Relaxed structures from a DFT study of interstitial Hf near the interface of monoclinic HfO2(001) on amorphous SiO2

They can include metastable forms and reference structures, such as a clean host or a free molecule. Learned potentials proposed many of the starting structures, and made any amorphous part.

A periodic cell (Hf51O178Si39), relaxed in r2SCAN:
268
Lattice="11.4649 0 0 0.1224 11.5557 0 0 0 26.6217" pbc="T T T"
O 10.514 1.779 0.064
O 5.988 4.073 0.136
O 7.926 8.889 0.092
O 1.276 6.711 0.157
O 3.681 11.305 0.217
O 0.663 9.289 0.471
O 7.418 0.161 0.646
O 9.644 5.261 0.564
O 5.492 7.02 0.553
O 2.885 2.443 0.701
Hf 3.59 6.671 0.736
Hf 10.044 9.016 0.978
Hf 5.599 11.446 0.99
Hf 0.874 2.178 1.112
Hf 7.776 4.387 1.103
Hf 9.113 0.774 1.34
Hf 4.588 3.19 1.495
Hf 0.177 5.541 1.548
Hf 2.51 10.105 1.45
Hf 6.852 7.89 1.607
O 1.26 0.281 1.724
O 5.885 9.629 1.849
O 8.352 2.686 1.857
O 3.703 4.986 1.88
O 10.688 7.336 1.964
O 5.478 1.435 2.403
O 7.775 6.096 2.353
O 10.146 10.69 2.356
O 0.977 3.75 2.482
O 3.315 8.344 2.481
O 10.877 1.726 2.687
O 6.33 4 2.734
O 8.643 8.634 2.678
O 1.646 6.258 2.833
O 3.983 10.956 2.771
O 10.384 5.094 3.209
O 1.314 9.747 3.224
O 8.15 0.545 3.265
O 3.613 2.875 3.344
O 5.904 7.506 3.41
Hf 0.375 11.546 3.601
Hf 7.194 2.304 3.695
Hf 2.62 4.654 3.735
Hf 9.537 6.94 3.667
Hf 4.865 9.28 3.719
Hf 3.993 1.024 4.092
Hf 10.913 3.319 4.101
Hf 6.347 5.644 4.128
Hf 1.796 7.947 4.061
Hf 8.689 10.281 4.063
O 1.97 0.767 4.398
O 6.675 9.988 4.431
O 8.906 3.013 4.494
O 4.362 5.357 4.504
O 11.249 7.561 4.526
O 5.901 1.298 5.043
O 10.575 10.536 4.999
O 1.333 3.606 5.088
O 8.248 5.904 5.056
O 3.67 8.217 5.115
O 11.177 1.448 5.313
O 6.638 3.757 5.348
O 8.976 8.365 5.347
O 4.4 10.691 5.338
O 2.096 6.051 5.409
O 10.534 4.365 5.933
O 1.392 8.954 5.886
O 8.306 11.271 5.899
O 3.622 1.989 5.956
O 5.995 6.591 6.01
Hf 1.601 1.716 6.289
Hf 8.528 4.041 6.323
Hf 10.88 8.604 6.315
Hf 6.306 10.938 6.283
Hf 3.966 6.335 6.366
Hf 9.929 0.396 6.679
Hf 5.355 2.733 6.721
Hf 3.126 9.629 6.723
Hf 0.795 5.045 6.777
Hf 7.73 7.333 6.756
O 2.152 11.418 7.025
O 8.994 2.217 7.111
O 4.407 4.519 7.142
O 6.749 9.111 7.09
O 11.343 6.843 7.213
O 10.908 10.264 7.615
O 6.241 1.026 7.652
O 1.681 3.334 7.705
O 8.603 5.644 7.729
O 4.033 7.946 7.743
O 0.123 1.276 7.937
O 4.807 10.505 7.923
O 7.048 3.612 7.973
O 2.476 5.901 8.039
O 9.378 8.181 8.023
O 8.849 0.062 8.501
O 2.027 9.279 8.493
O 4.328 2.428 8.554
O 11.177 4.692 8.608
O 6.688 7.017 8.66
Hf 7.939 1.855 8.891
Hf 5.694 8.794 8.931
Hf 1.111 11.095 8.867
Hf 3.35 4.198 8.978
Hf 10.252 6.503 9.058
Hf 4.729 0.581 9.28
Hf 9.401 9.819 9.346
Hf 0.187 2.881 9.367
Hf 7.123 5.193 9.412
Hf 2.515 7.54 9.446
O 2.728 0.247 9.653
O 7.415 9.518 9.727
O 9.662 2.423 9.855
O 5.119 4.887 9.861
O 0.549 7.085 9.913
O 6.617 0.827 10.248
O 11.279 10.11 10.19
O 2.049 3.164 10.303
O 8.987 5.346 10.353
O 4.453 7.723 10.378
O 0.483 0.976 10.541
O 7.35 3.28 10.521
O 5.16 10.222 10.508
O 2.852 5.591 10.646
O 9.705 7.891 10.736
O 4.342 1.599 11.075
O 2.131 8.822 11.101
O 8.996 10.943 11.134
O 11.276 3.86 11.253
Hf 2.336 1.204 11.527
O 6.743 6.116 11.519
Hf 9.232 3.62 11.571
Hf 4.734 5.914 11.633
Hf 7.08 10.46 11.601
Hf 0.128 8.232 11.709
Hf 6.152 2.189 11.789
Hf 10.782 11.521 11.834
Hf 3.873 9.459 11.891
Hf 1.574 4.583 12.042
O 3.037 11.131 12.341
Hf 8.413 7.035 12.414
O 7.541 8.769 12.39
O 5.031 3.855 12.49
O 1.475 6.872 12.586
O 11.047 9.821 12.707
O 9.667 1.645 12.785
O 7.234 0.662 12.874
O 2.567 2.886 12.852
O 7.637 3.066 13.037
O 4.029 7.707 12.996
O 9.355 4.952 13.06
O 5.466 10.509 13.093
O 0.73 0.672 13.151
O 10.487 7.078 13.209
O 3.304 5.392 13.287
O 4.813 1.603 13.615
Si 8.279 1.699 13.639
Si 4.023 3.105 13.555
Si 2.736 6.888 13.6
O 0.478 4.774 13.66
Si 10.586 5.572 13.939
Si 5.06 0.052 14.251
O 1.641 9.858 14.286
O 8.027 6.934 14.39
Si 0.876 11.323 14.484
O 10.822 11.056 15.042
O 3.908 3.523 15.069
O 2.331 7.433 15.075
O 3.951 11.09 15.119
O 8.239 1.673 15.264
O 6.186 0.232 15.387
O 10.352 5.336 15.528
O 9.002 9.121 15.466
Si 1.647 8.83 15.554
O 1.547 0.444 15.751
Si 8.238 7.706 15.777
O 0.098 8.681 15.976
Si 10.368 9.796 15.973
Si 6.926 1.385 16.228
O 6.039 2.746 16.403
Si 2.933 11.164 16.357
Si 4.652 3.597 16.491
O 6.825 7.986 16.494
O 2.482 9.629 16.71
O 4.838 5.173 16.786
O 9.072 6.943 16.972
Si 10.252 5.844 17.059
O 3.601 2.992 17.547
O 0.201 6.5 17.492
O 10.165 10.345 17.462
O 3.444 0.353 17.637
O 7.224 0.8 17.703
O 4.6 7.717 17.677
Si 4.241 6.151 17.942
Si 6.088 8.37 17.864
O 6.238 9.967 18.022
O 2.659 5.964 18.111
O 9.982 4.716 18.235
Si 3.139 1.741 18.44
O 1.556 1.776 18.74
Si 1.223 6.338 18.726
Si 7.036 11.158 18.779
Si 10.06 10.604 19.037
O 4.994 5.67 19.289
O 6.64 7.727 19.262
O 10.785 0.375 19.379
O 8.48 10.732 19.398
O 1.328 7.714 19.547
Si 10.694 4.397 19.694
O 0.651 5.18 19.702
Si 0.389 1.492 19.833
O 4.033 1.83 19.776
O 10.727 9.372 19.858
O 5.933 0.032 19.986
O 10.991 2.839 19.971
Si 6.127 6.455 20.127
O 7.387 5.503 20.401
Si 0.705 8.895 20.425
O 1.775 10.12 20.389
Si 4.818 0.864 20.807
O 9.796 4.875 20.958
O 1.151 1 21.2
O 5.408 6.84 21.545
Si 2.15 11.214 21.531
O 3.752 11.505 21.472
Si 8.321 4.949 21.595
O 5.672 1.69 21.903
O 5.338 4.248 22.031
O 0.53 8.431 21.975
O 7.784 3.479 22.08
Si 6.274 3.039 22.554
Si 4.992 5.707 22.632
O 8.241 6.026 22.834
O 1.656 10.569 22.962
O 3.48 5.64 23.11
Si 0.705 9.274 23.341
O 10.724 9.719 23.895
O 5.875 5.945 23.973
Si 7.341 6.56 24.078
O 4.076 0.136 24.237
O 6.227 2.902 24.16
O 1.41 4.944 24.212
O 7.254 8.164 24.218
O 10.24 0.644 24.271
O 11.076 3.021 24.341
Si 4.636 10.131 24.278
Si 2.994 4.811 24.432
O 3.365 3.227 24.522
O 1.31 8.362 24.534
O 8.288 10.479 24.492
O 10.464 5.482 24.724
Si 9.851 10.75 24.764
Si 0.153 4.396 24.991
Si 11.118 1.646 25.152
Si 7.355 9.404 25.261
Hf 3.307 1.48 25.472
O 7.993 6.034 25.494
O 5.895 10.136 25.509
O 1.211 1.327 25.573
Si 6.617 2.765 25.746
O 3.508 5.578 25.748
Si 9.586 6.204 25.84
O 10.094 7.698 26.027
Si 1.419 8.195 26.131
O 5.282 1.776 26.356
O 10.005 10.724 26.382
O 2.965 8.583 26.549
O 0.496 4.099 26.582

A periodic cell (Hf51O178Si39, charge -2), relaxed in r2SCAN:
268
Lattice="11.4649 0 0 0.1224 11.5557 0 0 0 26.6217" pbc="T T T"
O 10.492 1.815 0.073
O 7.952 8.844 0.14
O 1.254 6.678 0.166
O 3.611 11.289 0.208
O 5.905 4.265 0.344
O 5.487 7.085 0.509
O 0.648 9.26 0.454
O 9.638 5.261 0.57
O 2.853 2.471 0.718
Hf 3.617 6.635 0.695
O 7.436 0.089 0.76
Hf 5.591 11.391 0.879
Hf 7.685 4.332 1.021
Hf 10.023 9.002 0.981
Hf 0.881 2.167 1.1
Hf 9.111 0.792 1.352
Hf 4.646 3.18 1.445
Hf 2.498 10.094 1.436
Hf 0.147 5.522 1.534
Hf 6.835 7.869 1.625
O 1.222 0.261 1.73
O 8.276 2.638 1.864
O 3.642 4.982 1.877
O 5.847 9.607 1.87
O 10.662 7.325 1.97
O 5.465 1.387 2.411
O 7.737 6.069 2.361
O 10.138 10.663 2.382
O 0.94 3.74 2.479
O 3.289 8.32 2.515
O 10.857 1.714 2.7
O 8.624 8.618 2.705
O 6.304 3.952 2.821
O 3.919 10.925 2.791
O 1.583 6.24 2.866
O 10.361 5.079 3.223
O 1.274 9.719 3.23
O 8.184 0.534 3.324
O 3.592 2.858 3.353
O 5.873 7.479 3.426
Hf 0.353 11.52 3.588
Hf 7.172 2.267 3.687
Hf 2.615 4.63 3.699
Hf 9.508 6.911 3.654
Hf 4.836 9.263 3.705
Hf 3.984 1.017 4.049
Hf 1.775 7.926 4.049
Hf 10.891 3.304 4.086
Hf 6.337 5.609 4.108
Hf 8.677 10.263 4.061
O 1.948 0.754 4.4
O 6.659 9.971 4.443
O 8.887 3.008 4.506
O 4.343 5.346 4.512
O 11.216 7.548 4.537
O 10.557 10.507 5.024
O 5.876 1.266 5.062
O 1.308 3.585 5.09
O 8.227 5.879 5.072
O 3.648 8.191 5.135
O 11.151 1.426 5.322
O 4.377 10.662 5.347
O 6.62 3.731 5.388
O 2.076 6.029 5.423
O 8.949 8.34 5.368
O 10.518 4.352 5.946
O 1.373 8.937 5.897
O 8.29 11.24 5.931
O 3.605 1.971 5.96
O 5.979 6.569 6.028
Hf 1.589 1.701 6.261
Hf 8.512 4.023 6.313
Hf 3.953 6.32 6.349
Hf 10.861 8.589 6.303
Hf 6.285 10.922 6.267
Hf 9.914 0.375 6.671
Hf 5.333 2.709 6.709
Hf 7.709 7.311 6.747
Hf 3.11 9.609 6.709
Hf 0.782 5.027 6.757
O 2.132 11.401 7.031
O 8.979 2.197 7.121
O 6.728 9.089 7.103
O 4.387 4.499 7.151
O 11.324 6.824 7.221
O 10.892 10.249 7.632
O 6.229 1.014 7.666
O 1.668 3.326 7.71
O 8.588 5.632 7.745
O 4.018 7.933 7.757
O 0.11 1.266 7.942
O 4.792 10.495 7.931
O 7.037 3.6 7.99
O 2.46 5.893 8.049
O 9.364 8.168 8.039
O 8.842 0.052 8.52
O 2.012 9.264 8.501
O 4.311 2.411 8.565
O 11.162 4.678 8.618
O 6.672 7.003 8.68
Hf 7.927 1.842 8.884
Hf 5.682 8.78 8.922
Hf 1.099 11.081 8.854
Hf 3.336 4.185 8.965
Hf 10.245 6.489 9.046
Hf 4.723 0.566 9.272
Hf 9.391 9.807 9.338
Hf 0.178 2.867 9.353
Hf 7.117 5.175 9.399
Hf 2.507 7.527 9.431
O 2.719 0.227 9.663
O 7.406 9.504 9.737
O 9.652 2.416 9.865
O 5.111 4.877 9.865
O 0.537 7.082 9.916
O 11.267 10.093 10.198
O 6.606 0.809 10.256
O 2.035 3.146 10.307
O 8.97 5.342 10.37
O 4.436 7.707 10.388
O 0.472 0.962 10.539
O 7.339 3.268 10.524
O 5.15 10.207 10.512
O 2.837 5.573 10.644
O 9.694 7.876 10.755
O 4.333 1.586 11.081
O 2.119 8.823 11.105
O 8.984 10.931 11.143
O 11.267 3.856 11.258
Hf 2.328 1.191 11.515
O 6.733 6.112 11.549
Hf 9.225 3.62 11.563
Hf 4.729 5.908 11.619
Hf 7.071 10.445 11.597
Hf 0.122 8.229 11.702
Hf 6.144 2.178 11.781
Hf 10.769 11.509 11.822
Hf 3.856 9.453 11.887
Hf 1.567 4.569 12.028
Hf 8.418 7.028 12.407
O 7.543 8.76 12.406
O 3.037 11.13 12.361
O 5.022 3.838 12.488
O 1.47 6.869 12.58
O 11.041 9.818 12.715
O 9.661 1.635 12.787
O 2.555 2.874 12.85
O 7.224 0.657 12.877
O 7.629 3.063 13.032
O 4.018 7.718 13.012
O 0.718 0.662 13.142
O 9.359 4.938 13.076
O 5.466 10.497 13.096
O 10.494 7.068 13.213
O 3.304 5.391 13.277
Si 4.012 3.089 13.545
O 4.796 1.588 13.624
Si 8.271 1.697 13.628
Si 2.729 6.883 13.591
O 0.487 4.769 13.664
Si 10.593 5.564 13.942
Si 5.053 0.039 14.249
O 1.634 9.839 14.279
O 8.07 6.944 14.406
Si 0.867 11.306 14.464
O 10.82 11.048 15.046
O 3.896 3.525 15.056
O 2.318 7.413 15.074
O 3.958 11.051 15.126
O 8.23 1.686 15.255
O 6.178 0.238 15.386
O 10.375 5.331 15.539
Si 1.634 8.811 15.545
O 8.986 9.149 15.543
O 1.549 0.433 15.723
Si 8.26 7.7 15.8
O 11.547 8.66 15.959
Si 10.379 9.803 15.998
Si 6.919 1.397 16.216
Si 2.921 11.146 16.344
O 6.016 2.747 16.402
Si 4.625 3.595 16.483
O 6.837 7.931 16.511
O 2.456 9.616 16.704
O 4.818 5.17 16.778
O 9.109 6.943 16.99
Si 10.287 5.842 17.07
O 3.557 2.983 17.517
O 0.24 6.5 17.494
O 10.269 10.37 17.49
O 3.415 0.343 17.623
O 4.597 7.739 17.643
O 7.254 0.822 17.685
Si 6.081 8.401 17.843
Si 4.266 6.17 17.937
O 6.259 10.001 17.919
O 2.689 5.983 18.146
O 10.026 4.719 18.253
Si 3.12 1.731 18.429
Si 1.249 6.363 18.743
Si 7.05 11.161 18.737
O 1.542 1.769 18.759
Si 10.085 10.623 19.062
O 5.064 5.714 19.259
O 6.597 7.84 19.282
O 8.489 10.714 19.349
O 10.762 0.416 19.436
O 1.336 7.753 19.54
O 4.048 1.82 19.728
Si 10.724 4.431 19.731
O 0.684 5.209 19.723
O 5.932 0.012 19.925
Si 0.396 1.509 19.886
O 10.747 9.401 19.899
O 11.024 2.877 20.031
Si 6.132 6.545 20.146
O 7.447 5.67 20.4
O 1.799 10.154 20.392
Si 0.736 8.927 20.45
Si 4.855 0.87 20.772
O 9.827 4.966 20.966
O 1.172 1.003 21.236
O 3.791 11.534 21.447
O 5.36 6.903 21.535
Si 8.34 5.044 21.596
Si 2.206 11.228 21.553
O 5.727 1.792 21.748
O 5.359 4.325 21.91
O 7.806 3.553 21.967
O 0.595 8.448 21.992
Si 6.295 3.123 22.466
Si 4.962 5.728 22.599
O 8.219 6.066 22.869
O 3.441 5.622 23.042
O 1.777 10.55 22.978
Si 0.819 9.269 23.375
O 5.827 5.929 23.945
O 10.877 9.759 23.953
Si 5.971 11.481 24.025
O 6.252 3.016 24.052
Si 7.284 6.541 24.126
O 4.271 0.448 24.21
O 1.36 5.012 24.185
O 10.207 0.646 24.291
O 11.089 3.015 24.318
O 7.136 8.126 24.308
Si 2.946 4.825 24.39
O 3.266 3.249 24.5
O 1.394 8.307 24.535
O 8.426 10.282 24.504
O 10.41 5.454 24.713
Si 9.924 10.725 24.807
Si 0.133 4.401 24.975
Si 11.089 1.657 25.164
Si 6.753 1.984 25.317
Si 7.355 9.38 25.31
Hf 3.281 1.497 25.483
O 7.963 5.998 25.518
O 1.166 1.304 25.59
O 6.032 10.282 25.61
O 3.486 5.625 25.675
Si 9.562 6.189 25.848
O 10.09 7.682 26.014
Si 1.426 8.159 26.147
O 5.222 1.796 26.395
O 10.048 10.741 26.424
O 0.49 4.098 26.56
O 2.957 8.54 26.595

A periodic cell (Hf51O178Si39, charge -1, net moment 1 μB), relaxed in r2SCAN:
268
Lattice="11.4649 0 0 0.1224 11.5557 0 0 0 26.6217" pbc="T T T"
O 10.537 1.761 0.079
O 7.929 8.867 0.095
O 1.267 6.706 0.169
O 3.679 11.292 0.223
O 5.898 4.289 0.359
O 5.468 7.114 0.505
O 0.654 9.291 0.485
O 9.652 5.274 0.568
O 2.912 2.456 0.704
Hf 3.6 6.658 0.702
O 7.423 0.058 0.759
Hf 7.703 4.357 1.04
Hf 10.026 9.018 0.984
Hf 5.586 11.458 1.034
Hf 0.907 2.183 1.11
Hf 9.111 0.777 1.358
Hf 4.647 3.241 1.488
Hf 2.507 10.104 1.456
Hf 0.158 5.538 1.55
Hf 6.837 7.883 1.612
O 1.265 0.286 1.739
O 8.276 2.634 1.847
O 3.651 5.01 1.896
O 5.867 9.622 1.875
O 10.672 7.341 1.972
O 5.478 1.435 2.437
O 7.752 6.108 2.365
O 10.158 10.687 2.37
O 0.967 3.753 2.487
O 3.297 8.352 2.5
O 10.875 1.732 2.696
O 8.631 8.647 2.686
O 6.326 3.974 2.835
O 3.976 10.966 2.782
O 1.6 6.263 2.867
O 10.376 5.096 3.225
O 1.305 9.752 3.24
O 8.187 0.547 3.317
O 3.604 2.888 3.37
O 5.876 7.497 3.417
Hf 0.365 11.548 3.603
Hf 7.198 2.295 3.715
Hf 2.616 4.659 3.732
Hf 9.514 6.933 3.657
Hf 4.854 9.277 3.721
Hf 3.986 1.047 4.091
Hf 10.909 3.321 4.1
Hf 6.348 5.636 4.126
Hf 1.78 7.947 4.064
Hf 8.686 10.276 4.072
O 1.962 0.772 4.411
O 6.667 9.988 4.447
O 8.907 3.026 4.506
O 4.356 5.362 4.522
O 11.226 7.572 4.534
O 10.568 10.531 5.019
O 5.891 1.291 5.069
O 1.323 3.604 5.101
O 8.242 5.9 5.075
O 3.657 8.212 5.132
O 11.166 1.445 5.325
O 6.641 3.751 5.399
O 2.086 6.051 5.429
O 8.958 8.362 5.361
O 4.387 10.683 5.35
O 10.531 4.366 5.95
O 1.381 8.952 5.903
O 8.299 11.258 5.929
O 3.615 1.988 5.979
O 5.989 6.593 6.028
Hf 1.595 1.718 6.288
Hf 8.527 4.042 6.333
Hf 10.869 8.603 6.315
Hf 6.294 10.938 6.285
Hf 3.963 6.335 6.366
Hf 9.922 0.392 6.683
Hf 5.351 2.73 6.731
Hf 3.118 9.627 6.723
Hf 0.791 5.044 6.777
Hf 7.721 7.33 6.76
O 2.14 11.416 7.037
O 8.986 2.212 7.125
O 6.737 9.107 7.106
O 4.4 4.518 7.16
O 11.332 6.84 7.225
O 10.901 10.263 7.632
O 6.238 1.026 7.673
O 1.677 3.337 7.72
O 8.597 5.646 7.749
O 4.026 7.948 7.758
O 0.118 1.279 7.949
O 4.8 10.508 7.935
O 7.047 3.612 8.002
O 9.371 8.182 8.037
O 2.47 5.904 8.056
O 8.85 0.065 8.521
O 2.022 9.279 8.507
O 4.324 2.428 8.576
O 11.17 4.691 8.624
O 6.681 7.016 8.68
Hf 7.935 1.854 8.899
Hf 5.689 8.793 8.934
Hf 1.106 11.094 8.869
Hf 3.345 4.198 8.982
Hf 10.249 6.503 9.059
Hf 4.728 0.58 9.287
Hf 9.398 9.819 9.349
Hf 0.184 2.881 9.37
Hf 7.12 5.191 9.419
Hf 2.512 7.54 9.445
O 2.724 0.244 9.667
O 7.412 9.519 9.738
O 9.659 2.426 9.87
O 5.115 4.887 9.876
O 0.544 7.09 9.922
O 11.275 10.106 10.204
O 6.614 0.823 10.265
O 2.043 3.16 10.316
O 8.979 5.352 10.376
O 4.445 7.72 10.393
O 0.478 0.974 10.55
O 7.347 3.278 10.539
O 5.156 10.219 10.518
O 2.844 5.587 10.656
O 9.701 7.89 10.75
O 4.34 1.594 11.092
O 2.126 8.827 11.113
O 8.992 10.941 11.148
O 11.273 3.861 11.266
Hf 2.334 1.2 11.53
O 6.736 6.116 11.54
Hf 9.23 3.621 11.578
Hf 4.73 5.915 11.637
Hf 7.077 10.455 11.606
Hf 0.126 8.236 11.712
Hf 6.15 2.187 11.798
Hf 10.777 11.518 11.838
Hf 3.866 9.458 11.897
Hf 1.572 4.578 12.044
Hf 8.416 7.031 12.407
O 7.542 8.764 12.401
O 3.037 11.132 12.36
O 5.027 3.849 12.504
O 1.472 6.876 12.593
O 11.045 9.823 12.722
O 9.664 1.641 12.799
O 7.229 0.659 12.888
O 2.56 2.881 12.861
O 4.023 7.716 13.014
O 7.633 3.065 13.052
O 9.357 4.947 13.074
O 5.467 10.502 13.103
O 0.724 0.671 13.159
O 10.489 7.076 13.215
O 3.302 5.395 13.294
O 4.805 1.595 13.632
Si 8.276 1.697 13.647
Si 4.017 3.095 13.56
Si 2.731 6.889 13.605
O 0.484 4.776 13.671
Si 10.589 5.572 13.943
Si 5.057 0.044 14.258
O 1.636 9.853 14.296
O 8.039 6.93 14.394
Si 0.872 11.319 14.486
O 3.896 3.517 15.074
O 2.324 7.427 15.085
O 3.955 11.068 15.13
O 10.821 11.056 15.059
O 8.235 1.672 15.274
O 6.18 0.229 15.398
O 10.359 5.336 15.534
O 8.995 9.127 15.482
Si 1.64 8.824 15.561
O 1.55 0.442 15.749
Si 8.243 7.701 15.779
O 11.554 8.676 15.981
Si 10.365 9.796 15.984
Si 6.92 1.385 16.234
O 6.029 2.743 16.411
Si 2.93 11.156 16.359
Si 4.641 3.594 16.493
O 6.827 7.966 16.494
O 2.469 9.625 16.72
O 4.831 5.171 16.78
O 9.082 6.946 16.978
Si 10.261 5.845 17.062
O 3.588 2.992 17.55
O 0.21 6.503 17.496
O 10.171 10.342 17.476
O 3.439 0.351 17.637
O 7.224 0.805 17.711
O 4.6 7.72 17.669
Si 4.248 6.153 17.939
Si 6.089 8.371 17.858
O 6.248 9.968 17.994
O 2.667 5.971 18.117
O 9.995 4.715 18.236
Si 3.13 1.737 18.441
O 1.547 1.767 18.742
Si 1.23 6.342 18.731
Si 7.032 11.153 18.775
Si 10.057 10.602 19.05
O 5.013 5.673 19.276
O 6.633 7.745 19.264
O 10.774 0.379 19.393
O 8.473 10.727 19.4
O 1.325 7.719 19.55
Si 10.706 4.402 19.698
O 0.668 5.175 19.699
Si 0.385 1.49 19.844
O 4.028 1.824 19.771
O 10.724 9.372 19.873
O 5.911 0.008 19.971
O 10.993 2.843 19.978
Si 6.136 6.462 20.127
O 7.413 5.529 20.378
Si 0.706 8.896 20.439
O 1.771 10.124 20.394
Si 4.814 0.857 20.802
O 9.815 4.903 20.953
O 1.149 0.999 21.207
O 5.412 6.835 21.539
Si 2.148 11.213 21.545
O 3.748 11.507 21.473
Si 8.33 4.952 21.578
O 5.688 1.689 21.867
O 7.813 3.46 21.997
O 5.38 4.249 22.017
O 0.539 8.424 21.983
Si 6.314 3.028 22.525
Si 5.003 5.695 22.629
O 8.225 6.001 22.833
O 1.655 10.564 22.968
O 3.48 5.614 23.073
Si 0.706 9.267 23.356
O 10.721 9.709 23.892
O 5.862 5.954 23.974
O 6.321 2.895 24.118
Si 7.337 6.547 24.088
O 4.102 0.145 24.245
O 1.409 4.905 24.186
O 7.259 8.153 24.211
O 10.283 0.624 24.276
Si 4.638 10.135 24.305
O 11.055 3.016 24.358
Si 2.996 4.794 24.405
O 3.394 3.221 24.492
O 1.306 8.356 24.547
O 8.299 10.454 24.489
O 10.478 5.492 24.725
Si 9.855 10.745 24.77
Si 0.152 4.39 24.993
Si 11.141 1.638 25.167
Si 7.359 9.388 25.264
Hf 3.371 1.506 25.497
O 8.003 6.036 25.493
O 5.904 10.122 25.511
O 1.242 1.351 25.58
Si 6.92 2.284 25.551
O 3.488 5.588 25.711
Si 9.595 6.207 25.849
O 10.107 7.705 26.026
Si 1.404 8.192 26.149
O 5.343 1.77 26.37
O 10.003 10.719 26.386
O 0.506 4.099 26.582
O 2.95 8.578 26.562
